Relaxed structures from a DFT study of an O vacancy near the interface of amorphous Al2O3 on amorphous InGaZn4O7

They can include metastable forms and reference structures, such as a clean host or a free molecule. Learned potentials proposed many of the starting structures, and made any amorphous part.

A periodic cell (Al52Ga11In11O154Zn44, charge +2), relaxed in r2SCAN:
272
Lattice="11 0 0 0 11 0 0 0 25.5228" pbc="T T T"
O 2.2 0.321 0.026
Al 3.636 1.358 0.025
Zn 3.584 4.383 0.036
Zn 0.556 1.312 0.173
O 5.528 3.888 0.16
O 8.572 7.765 0.209
Al 10.694 4.578 0.338
Zn 2.319 6.923 0.3
Zn 10.54 7.898 0.382
Zn 5.101 8.659 0.386
Ga 6.66 0.51 0.512
In 7.563 5.833 0.629
O 7.018 9.739 0.618
O 3.218 8.825 0.79
Zn 8.624 2.329 1.395
O 3.001 5.591 1.441
O 6.035 7.21 1.446
O 3.968 1.892 1.685
O 10.418 1.562 1.826
O 7.755 4.009 2.03
O 6.891 1.37 2.128
O 10.843 4.479 2.136
O 0.854 7.612 2.074
In 5.709 3.202 2.248
In 7.737 8.461 2.158
Zn 4.474 6.517 2.356
Zn 1.351 5.719 2.542
O 8.735 6.628 2.624
Zn 2.339 8.881 2.594
Zn 10.626 10.905 2.774
Ga 3.039 0.962 2.983
O 1.637 10.695 2.993
Zn 0.334 2.787 3.146
O 9.503 9.356 3.087
O 4.89 4.887 3.313
Zn 10.454 7.642 3.444
In 8.938 4.8 3.597
O 3.797 7.9 3.601
O 6.951 9.553 3.749
Zn 6.303 0.623 3.838
O 2.156 2.42 3.793
O 4.374 10.978 3.792
O 5.476 2.497 4.354
O 1.913 5.479 4.435
Zn 5.199 8.998 4.416
In 3.415 3.862 4.62
O 10.19 3.406 4.689
Ga 8.633 10.023 4.718
O 10.258 0.186 4.814
Zn 5.759 5.773 4.817
O 0.998 8.43 4.766
Zn 1.081 10.403 4.981
O 9.911 6.428 5.117
Zn 2.661 7.274 5.061
O 7.577 4.969 5.257
O 7.62 0.45 5.41
Zn 4.194 0.54 5.648
In 0.358 4.827 5.747
O 6.423 7.362 5.656
Zn 9.409 1.582 5.948
Ga 8.158 6.736 5.946
O 4.641 4.687 6.039
In 6.413 3.206 6.14
O 2.365 0.189 6.178
O 8.938 8.791 6.166
O 4.912 9.714 6.202
In 10.921 7.989 6.482
O 1.786 3.554 6.625
O 3.268 7.647 6.85
Zn 6.449 10.834 6.86
O 5.278 1.466 6.997
Zn 1.484 1.648 6.969
O 8.192 2.516 7.161
Zn 5.329 8.077 7.257
O 0.479 6.167 7.425
Zn 2.882 9.572 7.374
O 10.68 1.454 7.586
O 0.875 9.29 7.723
O 8.557 6.778 7.824
Zn 4.588 5.073 7.932
O 6.148 3.973 8.15
Zn 2.233 6.779 8.21
In 8.465 8.808 8.345
O 6.614 9.595 8.349
Ga 1.917 3.802 8.502
Zn 4.203 1.182 8.605
Zn 9.69 2.873 8.563
Zn 0.133 10.842 8.588
Zn 7.171 5.527 8.729
O 5.589 6.713 8.684
Zn 6.968 2.342 8.781
O 2.496 2.079 8.864
Zn 10.166 5.737 8.946
O 3.843 10.281 8.943
O 3.019 5.131 8.972
O 0.291 3.979 9.358
O 8.662 4.549 9.421
O 9.464 10.148 9.527
O 5.688 1.376 9.916
O 2.598 7.6 9.927
O 8.543 2.056 10.064
Zn 5.664 10.112 10.085
Zn 4.605 7.087 10.295
O 10.539 7.053 10.318
O 1.127 10.942 10.259
Ga 8.501 0.334 10.712
In 2.813 9.636 10.704
In 2.113 1.672 10.961
Ga 8.37 3.669 11.131
Ga 1.216 7.183 11.065
Zn 0.348 4.381 11.332
O 4.712 8.787 11.26
Zn 10.707 9.858 11.271
O 7.131 10.361 11.326
Ga 5.389 2.42 11.397
O 3.676 3.094 11.446
O 6.561 3.874 11.409
O 3.469 0.31 11.823
O 9.562 4.932 11.872
Zn 9.343 6.911 11.94
O 4.899 6.114 12.029
O 1.195 8.786 11.96
O 9.735 0.341 12.06
O 0.671 2.644 12.102
Zn 3.445 4.866 12.053
O 1.636 5.701 12.113
O 9.412 8.691 12.589
Zn 6.453 5.292 12.824
O 8.506 2.655 12.919
Ga 10.183 1.844 13.005
Zn 4.766 7.864 13.021
Zn 7.732 9.617 13.001
O 5.617 1.618 13.162
Al 4.084 0.52 13.432
O 8.014 6.246 13.605
Zn 0.069 8.679 13.652
Zn 9.518 5.095 13.867
O 2.974 7.52 13.858
Al 1.895 6.091 14.05
Ga 7.134 2.389 14.133
Zn 1.52 2.716 14.146
O 2.813 4.466 14.115
O 6.391 8.359 14.092
Zn 4.362 3.154 14.229
O 0.146 6.776 14.151
O 3.136 1.655 14.289
O 4.247 9.973 14.342
O 0.163 1.233 14.361
O 10.708 3.829 14.433
O 6.219 4.057 14.372
O 7.24 10.686 14.592
O 1.284 9.672 14.803
Al 2.873 8.901 14.943
Al 7.596 7.339 14.987
Al 5.821 9.796 15.26
Al 0.384 0.022 15.541
O 7.839 1.91 15.784
O 9.108 7.823 15.832
O 1.665 5.918 15.885
O 9.735 10.425 15.944
Al 8.158 0.199 15.989
O 4.327 5.72 16.01
Al 0.057 6.789 15.973
Al 2.948 4.494 16.149
Al 5.907 4.804 16.086
O 1.572 3.25 16.243
O 4.615 3.266 16.21
Al 10.86 3.878 16.163
O 6.802 6.407 16.218
O 5.36 0.177 16.553
O 10.078 5.465 16.601
O 3.195 8.372 16.583
O 6.423 8.918 16.691
O 0.92 0.561 17.041
O 7.408 4.186 17.002
O 0.355 8.219 17.041
Al 9.754 8.99 16.985
Al 4.877 1.79 17.154
O 9.902 2.939 17.243
Al 1.658 2.002 17.528
Al 8.004 2.567 17.531
Al 3.587 6.522 17.464
Al 8.581 5.362 17.589
O 7.767 0.012 17.729
Al 6.462 7.474 17.805
Al 1.932 8.649 17.828
O 3.056 4.782 17.925
O 3.315 1.532 17.951
Al 6.114 10.256 17.984
O 6.212 2.345 18.227
O 5.086 6.537 18.453
O 7.82 6.62 18.574
O 2.458 7.215 18.642
O 9.499 9.434 18.682
O 2.229 10.043 18.826
O 1.129 2.957 18.914
O 8.835 1.906 19.072
Al 10.237 3.084 19.105
O 9.192 4.578 19.131
O 5.987 8.823 19.071
Al 8.967 0.148 19.248
O 5.114 0.142 19.322
Al 3.35 0.334 19.254
Al 2.528 4.203 19.482
Al 5.775 3.111 19.738
O 3.969 3.134 20.095
O 6.489 4.703 20.083
O 1.154 5.304 20.075
Al 5.223 5.935 20.113
O 0.745 8.412 20.146
Al 10.018 8.507 20.08
Al 8.205 5.632 20.181
O 10.695 0.253 20.269
Al 2.038 6.971 20.343
Al 1.202 10.145 20.42
O 9.356 6.998 20.494
O 3.59 5.599 20.646
Al 5.054 8.655 20.576
O 7.775 10.817 20.561
O 2.47 0.422 20.792
Al 6.123 0.356 20.864
O 10.562 3.029 20.944
O 3.322 8.355 20.985
O 5.916 2.076 21.161
O 5.876 7.177 21.207
Al 0.592 4.366 21.425
Al 10.76 1.43 21.674
O 9.538 9.195 21.665
O 5.314 9.996 21.666
Al 4.257 2.644 21.845
O 2.209 3.765 22.053
O 8.382 5.558 22.051
O 1.843 6.65 22.149
Al 9.039 7.304 22.215
Al 8.416 10.491 22.238
O 0.976 10.064 22.364
O 9.25 1.134 22.53
Al 3.302 5.351 22.516
Al 2.369 0.32 22.582
O 3.974 1.159 22.782
O 4.726 4.098 22.812
Al 2.98 8.091 22.753
O 1.08 1.611 22.948
O 6.852 0.328 23.006
O 10.81 4.81 22.972
O 7.647 7.943 23.036
Al 5.983 7.238 23.098
O 4.218 6.851 23.177
Al 8.978 4.573 23.341
O 10.442 7.503 23.311
O 7.567 3.385 23.401
Al 10.629 9.327 23.376
Al 5.087 10.579 23.39
O 3.275 9.858 23.506
Al 7.912 1.666 23.551
Al 0.826 6.359 23.656
Al 1.65 3.264 23.773
O 8.976 9.959 23.914
Al 6.052 4.221 23.99
O 2.298 5.106 24.101
O 5.776 8.886 24.115
O 6.529 5.889 24.221
O 1.937 7.884 24.23
Al 7.715 8.902 24.576
O 3.028 2.741 24.751
Al 2.135 9.578 25.023
O 5.066 0.417 25.094
O 0.403 3.152 25.114
O 9.086 4.743 25.125
O 0.308 9.569 25.098
O 8.03 1.482 25.279
O 0.368 6.14 25.433

A periodic cell (Al52Ga11In11O154Zn44, charge +2), relaxed in r2SCAN:
272
Lattice="11 0 0 0 11 0 0 0 25.5228" pbc="T T T"
O 2.177 0.3 0.031
Al 3.613 1.332 0.014
Zn 0.525 1.3 0.074
O 5.497 3.839 0.144
Zn 3.574 4.329 0.074
Zn 2.472 6.809 0.079
O 8.575 7.794 0.219
Al 10.677 4.604 0.297
Zn 10.546 7.901 0.45
Zn 5.085 8.669 0.371
Ga 6.648 0.504 0.474
In 7.554 5.872 0.638
O 7.006 9.739 0.618
O 3.188 8.783 0.755
Zn 8.62 2.308 1.351
O 2.977 5.605 1.423
O 5.966 7.245 1.458
O 3.938 1.835 1.683
O 10.42 1.549 1.755
O 7.745 3.96 1.98
O 6.866 1.348 2.094
O 10.824 4.48 2.097
In 5.699 3.18 2.211
O 0.727 7.639 2.191
In 7.702 8.466 2.177
Zn 4.421 6.541 2.383
Zn 1.316 5.773 2.488
Zn 2.291 8.842 2.518
O 8.569 6.577 2.556
Zn 10.612 10.889 2.701
Ga 2.975 0.911 2.958
O 1.589 10.623 3.028
Zn 0.365 2.774 3.052
O 9.454 9.371 3.132
O 4.84 4.861 3.255
In 8.973 4.782 3.481
Zn 10.441 7.711 3.645
O 3.676 7.894 3.637
Zn 6.193 0.625 3.769
O 2.13 2.373 3.788
O 6.898 9.566 3.77
O 4.297 10.912 3.8
O 5.378 2.485 4.282
Zn 5.115 9.004 4.326
O 1.903 5.45 4.393
O 10.237 3.422 4.619
In 3.413 3.817 4.596
O 10.222 0.358 4.686
Zn 5.78 5.6 4.745
Ga 8.582 10.154 4.686
O 9.831 6.317 5.011
Zn 0.917 10.332 5.02
Zn 2.462 7.303 5.093
O 0.749 8.38 5.078
O 7.57 4.655 5.179
O 7.517 0.618 5.297
O 6.543 7.159 5.541
Zn 4.008 0.422 5.631
Zn 9.397 1.892 5.566
In 0.382 4.864 5.735
Ga 8.147 6.324 5.938
In 6.37 3.022 6.117
O 4.637 4.612 6.055
O 4.989 9.564 6.218
O 2.24 0.027 6.252
O 9.053 9.388 6.352
O 1.703 3.479 6.661
O 3.302 7.54 6.82
Zn 6.28 10.85 6.766
O 5.022 1.476 6.874
In 10.576 7.974 6.868
Zn 5.291 7.752 6.976
Zn 1.481 1.573 7.056
O 8.406 2.286 7.185
O 0.576 6.128 7.421
Zn 2.933 9.449 7.444
O 8.804 6.646 7.602
O 10.741 1.169 7.784
In 8.958 10.966 7.771
Zn 4.67 4.918 7.981
O 1.01 9.005 7.968
O 6.292 3.845 8.086
Zn 2.242 6.833 8.278
Ga 1.923 3.803 8.511
O 7.041 10.998 8.492
Zn 4.174 1.177 8.611
Zn 9.767 2.85 8.632
Zn 7.295 5.521 8.639
O 5.693 6.646 8.556
Zn 0.495 10.609 8.842
O 2.486 2.086 8.927
Zn 6.974 2.147 8.85
Zn 10.209 5.729 8.936
O 3.945 10.254 8.927
O 3.1 5.07 9.079
O 0.31 3.95 9.375
O 8.706 4.569 9.432
O 9.654 10.31 9.663
O 5.522 1.493 10.01
O 2.799 7.601 9.981
O 8.583 2.093 10.106
Zn 4.901 7.29 10.181
Zn 5.841 10.411 10.161
O 10.723 6.969 10.321
O 1.349 10.972 10.469
In 3.007 9.665 10.792
Ga 8.679 0.401 10.867
In 2.23 1.751 11.095
Ga 1.353 7.226 11.086
Ga 8.404 3.709 11.153
O 4.95 8.906 11.227
O 6.592 3.945 11.396
Zn 0.41 4.443 11.363
Zn 3.531 5.077 11.363
Ga 5.426 2.505 11.5
Zn 10.848 9.982 11.457
O 7.226 10.555 11.479
O 3.725 3.21 11.619
Zn 9.425 6.966 11.835
O 3.618 0.37 11.892
O 9.614 4.977 11.873
O 5.008 6.211 11.874
O 1.314 8.794 12.012
O 1.791 5.716 12.092
O 9.879 0.451 12.24
O 0.758 2.733 12.178
O 9.506 8.706 12.595
Zn 6.495 5.366 12.8
O 8.501 2.68 12.892
Zn 4.853 7.887 12.98
Zn 7.817 9.625 13.045
O 5.685 1.685 13.224
Ga 10.242 2.028 13.171
Al 4.199 0.557 13.512
O 8.058 6.303 13.581
Zn 0.132 8.606 13.692
Zn 9.622 5.234 13.862
O 3.088 7.532 13.854
Zn 4.371 3.268 14.144
Al 2.054 6.077 14.055
O 6.426 8.357 14.107
Ga 7.177 2.487 14.154
Zn 1.639 2.711 14.191
O 0.246 6.689 14.179
O 2.787 4.436 14.254
O 0.291 1.27 14.424
O 3.243 1.662 14.383
O 10.539 3.726 14.424
O 6.246 4.141 14.357
O 4.308 9.974 14.351
O 7.282 10.662 14.629
O 1.328 9.645 14.823
Al 2.94 8.908 14.947
Al 7.636 7.342 14.989
Al 5.866 9.786 15.279
Al 0.442 0.013 15.558
O 7.86 1.929 15.779
O 9.144 7.831 15.82
O 9.778 10.439 15.945
Al 8.204 0.223 15.986
O 4.378 5.73 16.025
O 1.815 6.025 15.957
Al 0.172 6.751 16.022
Al 10.794 3.793 16.144
Al 5.933 4.812 16.087
O 4.648 3.283 16.186
Al 2.988 4.474 16.167
O 6.877 6.4 16.242
O 1.528 3.28 16.278
O 5.372 0.177 16.559
O 10.12 5.436 16.58
O 3.245 8.411 16.597
O 6.452 8.921 16.715
O 7.421 4.174 17.009
Al 9.784 8.993 16.972
O 0.95 0.54 17.076
Al 4.872 1.799 17.116
O 0.382 8.221 17.052
O 9.887 2.875 17.27
Al 3.566 6.527 17.433
Al 1.648 2.01 17.543
Al 7.987 2.549 17.556
Al 8.577 5.388 17.554
O 7.787 0.058 17.726
Al 6.466 7.486 17.82
Al 1.965 8.671 17.821
O 3.319 1.556 17.946
O 3.094 4.763 17.942
Al 6.13 10.274 17.989
O 6.195 2.342 18.222
O 5.069 6.577 18.457
O 7.822 6.626 18.585
O 2.45 7.219 18.63
O 9.5 9.441 18.67
O 2.249 10.047 18.843
O 1.124 2.949 18.943
O 8.807 1.927 19.13
Al 10.223 3.089 19.119
O 9.203 4.595 19.105
O 6.013 8.844 19.087
Al 8.968 0.162 19.249
O 5.113 0.151 19.328
Al 3.353 0.359 19.254
Al 2.523 4.197 19.484
Al 5.762 3.112 19.728
O 3.957 3.123 20.116
O 6.474 4.706 20.066
O 1.149 5.31 20.059
Al 5.21 5.941 20.101
Al 10.013 8.509 20.068
Al 8.205 5.633 20.159
O 0.74 8.423 20.153
O 10.692 0.265 20.267
Al 2.025 6.975 20.325
Al 1.198 10.155 20.412
O 9.372 6.991 20.49
Al 5.048 8.659 20.565
O 7.768 10.816 20.555
O 3.583 5.596 20.652
O 2.46 0.438 20.794
Al 6.12 0.357 20.862
O 10.547 3.051 20.962
O 3.313 8.354 20.971
O 5.923 2.082 21.16
O 5.852 7.177 21.215
Al 0.572 4.399 21.42
Al 10.75 1.443 21.669
O 9.516 9.195 21.652
O 5.299 9.999 21.66
Al 4.281 2.638 21.849
O 8.346 5.571 22.034
O 2.172 3.794 22.072
O 1.823 6.646 22.137
Al 9.014 7.317 22.197
Al 8.407 10.498 22.226
O 0.959 10.071 22.37
O 9.238 1.143 22.519
Al 3.286 5.356 22.509
Al 2.359 0.324 22.577
Al 2.957 8.105 22.724
O 3.963 1.166 22.789
O 4.708 4.099 22.819
O 6.836 0.335 22.99
O 1.066 1.61 22.961
O 10.783 4.853 22.964
O 7.632 7.936 23.047
Al 5.962 7.247 23.1
O 4.188 6.868 23.194
Al 8.952 4.598 23.326
O 10.406 7.517 23.303
O 7.55 3.401 23.396
Al 10.609 9.33 23.379
Al 5.073 10.575 23.378
Al 7.891 1.681 23.52
O 3.261 9.862 23.496
Al 0.774 6.387 23.632
Al 1.637 3.269 23.765
O 8.961 9.97 23.903
Al 6.035 4.226 23.994
O 2.308 5.129 24.121
O 5.764 8.897 24.107
O 6.489 5.898 24.247
O 1.893 7.909 24.184
Al 7.715 8.905 24.578
O 2.988 2.724 24.764
Al 2.106 9.566 25.008
O 5.046 0.402 25.082
O 0.373 3.17 25.08
O 9.068 4.784 25.104
O 0.282 9.572 25.111
O 8.016 1.475 25.245
O 0.381 6.167 25.437

A periodic cell (Al52Ga11In11O154Zn44, charge +1, net moment 1 μB), relaxed in r2SCAN:
272
Lattice="11 0 0 0 11 0 0 0 25.5228" pbc="T T T"
Al 3.632 1.361 0.014
Zn 3.568 4.391 0.036
Zn 0.554 1.32 0.187
O 5.511 3.88 0.154
O 8.568 7.768 0.195
Al 10.69 4.573 0.339
Zn 2.27 6.96 0.357
Zn 10.525 7.896 0.399
Zn 5.093 8.653 0.388
Ga 6.649 0.509 0.511
In 7.567 5.829 0.647
O 7.014 9.74 0.609
O 3.211 8.845 0.793
Zn 8.613 2.321 1.405
O 2.989 5.593 1.437
O 6.02 7.21 1.438
O 3.956 1.885 1.674
O 10.409 1.552 1.814
O 7.739 3.996 2.026
O 6.876 1.367 2.124
O 10.842 4.466 2.132
O 0.863 7.602 2.067
In 7.731 8.454 2.153
In 5.691 3.197 2.254
Zn 4.468 6.508 2.361
Zn 1.349 5.694 2.565
O 8.712 6.602 2.579
Zn 2.348 8.884 2.615
Zn 10.627 10.893 2.766
Ga 3.037 0.96 2.986
O 1.634 10.693 2.977
O 9.506 9.339 3.065
Zn 0.321 2.771 3.155
O 4.871 4.875 3.315
Zn 10.467 7.639 3.456
In 8.931 4.791 3.594
O 3.795 7.892 3.605
O 6.95 9.555 3.734
Zn 6.3 0.612 3.833
O 2.146 2.413 3.787
O 4.372 10.963 3.776
O 5.452 2.481 4.36
O 1.905 5.474 4.448
Zn 5.205 8.985 4.423
In 3.396 3.852 4.648
O 10.171 3.379 4.691
Ga 8.635 10.02 4.704
O 10.258 0.177 4.797
Zn 5.745 5.772 4.811
O 1.001 8.433 4.768
Zn 1.085 10.407 4.982
O 9.909 6.424 5.077
Zn 2.654 7.264 5.071
O 7.563 4.971 5.245
O 7.624 0.452 5.394
Zn 4.214 0.562 5.631
O 6.407 7.372 5.631
In 0.336 4.823 5.76
Zn 9.414 1.603 5.913
Ga 8.155 6.752 5.916
O 4.647 4.685 6.046
In 6.412 3.213 6.133
O 8.923 8.776 6.138
O 2.382 0.207 6.156
O 4.912 9.727 6.201
In 10.918 8.009 6.494
O 1.804 3.561 6.621
O 3.28 7.646 6.852
Zn 6.465 10.833 6.854
O 5.294 1.467 7.005
Zn 1.489 1.655 6.953
O 8.185 2.505 7.156
Zn 5.33 8.076 7.248
Zn 2.903 9.584 7.349
O 0.475 6.184 7.435
O 10.683 1.462 7.565
O 0.905 9.317 7.714
O 8.551 6.756 7.791
Zn 4.587 5.07 7.938
O 6.146 3.965 8.163
Zn 2.235 6.782 8.211
In 8.461 8.789 8.339
O 6.615 9.603 8.351
Zn 9.695 2.887 8.53
Ga 1.917 3.807 8.502
Zn 4.202 1.181 8.595
Zn 0.135 10.855 8.576
Zn 6.958 2.309 8.75
Zn 7.177 5.535 8.671
O 5.584 6.716 8.677
O 2.501 2.083 8.868
O 3.843 10.283 8.942
O 3.02 5.132 8.984
Zn 10.175 5.766 8.958
O 0.297 3.976 9.369
O 8.671 4.552 9.374
O 9.466 10.15 9.526
O 5.689 1.369 9.915
O 2.599 7.597 9.933
O 8.55 2.054 10.068
Zn 5.659 10.098 10.078
Zn 4.605 7.092 10.286
O 1.104 10.954 10.268
O 10.539 7.013 10.4
Ga 8.48 0.32 10.68
In 2.803 9.643 10.688
In 2.11 1.676 10.955
Ga 8.364 3.693 11.043
Ga 1.23 7.177 11.086
Zn 10.674 9.808 11.227
Zn 0.355 4.377 11.339
O 4.703 8.786 11.264
O 7.111 10.373 11.336
Ga 5.386 2.399 11.398
O 6.58 3.833 11.441
O 3.682 3.088 11.468
O 3.462 0.31 11.824
O 9.552 4.87 11.87
O 1.205 8.803 11.946
O 4.905 6.112 12.024
O 9.683 0.295 12.067
O 0.656 2.624 12.11
Zn 3.448 4.867 12.062
O 1.645 5.69 12.131
Zn 9.425 6.846 12.121
O 9.425 8.683 12.622
Zn 6.43 5.269 12.824
Ga 10.184 1.775 12.967
Zn 4.773 7.864 13.018
Zn 7.756 9.624 12.994
O 8.555 2.715 13.06
O 5.607 1.598 13.174
Al 4.06 0.515 13.437
O 8.02 6.154 13.635
Zn 0.109 8.765 13.645
Zn 9.251 4.671 13.83
O 2.99 7.514 13.872
O 2.836 4.476 14.129
Al 1.873 6.092 14.054
O 0.205 6.894 14.137
O 6.428 8.356 14.082
Ga 7.106 2.324 14.165
Zn 1.493 2.748 14.154
Zn 4.349 3.144 14.235
O 3.109 1.656 14.286
O 4.262 9.97 14.343
O 0.113 1.287 14.403
O 6.224 4.029 14.383
O 10.834 4.002 14.468
O 7.249 10.713 14.594
O 1.329 9.748 14.802
Al 2.883 8.903 14.942
Al 7.62 7.309 14.971
Al 5.837 9.796 15.247
Al 0.39 0.059 15.558
O 7.845 1.906 15.825
O 9.106 7.841 15.824
O 1.624 5.884 15.892
Al 0.026 6.833 15.922
Al 8.161 0.196 16.011
O 4.329 5.728 16.018
O 9.745 10.438 15.951
Al 5.91 4.809 16.083
O 4.627 3.27 16.221
Al 10.949 4.011 16.2
Al 2.963 4.499 16.15
O 6.792 6.421 16.214
O 1.612 3.251 16.259
O 5.372 0.192 16.551
O 3.194 8.367 16.583
O 10.089 5.545 16.661
O 6.389 8.919 16.691
O 7.422 4.212 16.993
O 0.365 8.248 17.012
Al 9.759 9 16.982
O 0.905 0.582 17.072
Al 4.896 1.797 17.168
O 9.942 3.035 17.229
Al 1.672 2.014 17.537
Al 8.04 2.61 17.52
Al 3.587 6.528 17.471
Al 8.598 5.375 17.61
O 7.769 10.964 17.74
Al 6.457 7.475 17.798
Al 1.93 8.651 17.82
O 3.063 4.791 17.933
O 3.327 1.53 17.955
Al 6.106 10.25 17.982
O 6.239 2.358 18.233
O 5.084 6.543 18.459
O 7.811 6.625 18.584
O 2.453 7.221 18.643
O 9.518 9.424 18.684
O 2.231 10.04 18.825
O 1.149 2.967 18.925
O 8.883 1.889 19.011
Al 10.258 3.099 19.09
O 5.986 8.823 19.075
Al 8.977 0.137 19.236
O 9.17 4.568 19.153
O 5.12 0.148 19.321
Al 3.353 0.33 19.255
Al 2.537 4.214 19.494
Al 5.782 3.114 19.741
O 3.978 3.135 20.095
O 6.485 4.707 20.09
O 1.147 5.313 20.072
Al 5.219 5.937 20.115
Al 10.022 8.499 20.084
Al 8.192 5.636 20.194
O 0.747 8.412 20.154
O 10.698 0.251 20.271
Al 2.034 6.977 20.345
Al 1.202 10.146 20.422
O 9.36 6.991 20.498
O 3.585 5.597 20.642
Al 5.056 8.652 20.579
O 7.786 10.832 20.557
O 2.474 0.415 20.792
Al 6.13 0.356 20.866
O 10.559 3.031 20.932
O 3.326 8.351 20.986
O 5.924 2.077 21.161
O 5.878 7.174 21.208
Al 0.584 4.37 21.42
Al 10.759 1.435 21.668
O 9.534 9.193 21.66
O 5.318 9.996 21.661
Al 4.265 2.643 21.845
O 2.204 3.768 22.038
O 8.371 5.564 22.058
O 1.843 6.653 22.148
Al 9.039 7.305 22.219
Al 8.422 10.496 22.235
O 0.973 10.065 22.368
O 9.25 1.142 22.528
Al 3.297 5.347 22.515
Al 2.367 0.321 22.585
O 3.976 1.156 22.774
O 4.726 4.098 22.806
Al 2.983 8.084 22.758
O 1.081 1.618 22.931
O 6.854 0.326 22.996
O 10.8 4.812 22.963
O 7.645 7.948 23.032
Al 5.984 7.234 23.103
O 4.22 6.842 23.171
Al 8.97 4.576 23.346
O 10.447 7.503 23.304
O 7.561 3.385 23.398
Al 10.63 9.324 23.383
Al 5.085 10.573 23.388
O 3.275 9.853 23.497
Al 7.909 1.667 23.552
Al 0.831 6.358 23.662
Al 1.647 3.266 23.765
O 8.978 9.962 23.909
Al 6.046 4.222 23.996
O 2.286 5.098 24.088
O 5.768 8.883 24.111
O 6.532 5.887 24.223
O 1.945 7.876 24.237
Al 7.713 8.906 24.574
O 3.03 2.746 24.735
Al 2.132 9.578 25.02
O 5.061 0.417 25.082
O 0.402 3.154 25.103
O 9.083 4.737 25.125
O 0.307 9.556 25.099
O 8.02 1.48 25.277
O 0.356 6.138 25.429
O 2.191 0.329 25.506
